Relaxed crystal structures

Hf(CN2)2 (Pbcn), relaxed in r2SCAN+rVV10:
{"group": "Pbcn", "cell": {"a": 9.645, "b": 7.496, "c": 5.796}, "sites": [["Hf", "4c", 0, 0.1314, 0.25], ["C", "8d", 0.2358, 0.1299, 0.6088], ["N", "8d", 0.1179, 0.075, 0.5599], ["N", "8d", 0.1504, 0.3189, 0.1551]]}

Sr2HfS4 (Pbam), relaxed in r2SCAN+rVV10:
{"group": "Pbam", "cell": {"a": 7.313, "b": 11.866, "c": 3.973}, "sites": [["Sr", "4g", 0.0888, 0.3195, 0], ["Hf", "2b", 0, 0, 0.5], ["S", "4g", 0.2207, 0.0504, 0], ["S", "4h", 0.1228, 0.8037, 0.5]]}

Sr2HfS4 (Pbca), relaxed in r2SCAN+rVV10:
{"group": "Pbca", "cell": {"a": 6.777, "b": 7.052, "c": 15.024}, "sites": [["Hf", "4a", 0, 0, 0], ["Sr", "8c", 0.0033, 0.0674, 0.3526], ["S", "8c", 0.1985, 0.2987, 0.0265], ["S", "8c", 0.9313, 0.9848, 0.1654]]}

HfZr2N4 (Pnma), relaxed in r2SCAN+rVV10:
{"group": "Pnma", "cell": {"a": 9.115, "b": 3.172, "c": 11.244}, "sites": [["Zr", "4c", 0.7439, 0.25, 0.652], ["Hf", "4c", 0.4334, 0.25, 0.1128], ["Zr", "4c", 0.3999, 0.25, 0.6055], ["N", "4c", 0.2293, 0.25, 0.2003], ["N", "4c", 0.1542, 0.25, 0.4818], ["N", "4c", 0.4898, 0.25, 0.7898], ["N", "4c", 0.4272, 0.25, 0.4115]]}

HfZr2N4 (Pnma), relaxed in r2SCAN:
{"group": "Pnma", "cell": {"a": 9.151, "b": 3.176, "c": 11.26}, "sites": [["Zr", "4c", 0.7451, 0.25, 0.6515], ["Hf", "4c", 0.4326, 0.25, 0.1128], ["Zr", "4c", 0.4013, 0.25, 0.6062], ["N", "4c", 0.2287, 0.25, 0.2002], ["N", "4c", 0.1534, 0.25, 0.4813], ["N", "4c", 0.4902, 0.25, 0.7903], ["N", "4c", 0.4266, 0.25, 0.4118]]}

Ca2HfO4 (Pbam), relaxed in r2SCAN+rVV10:
{"group": "Pbam", "cell": {"a": 5.692, "b": 9.793, "c": 3.253}, "sites": [["Ca", "4g", 0.067, 0.3195, 0], ["Hf", "2b", 0, 0, 0.5], ["O", "4g", 0.2282, 0.0446, 0], ["O", "4h", 0.138, 0.8058, 0.5]]}
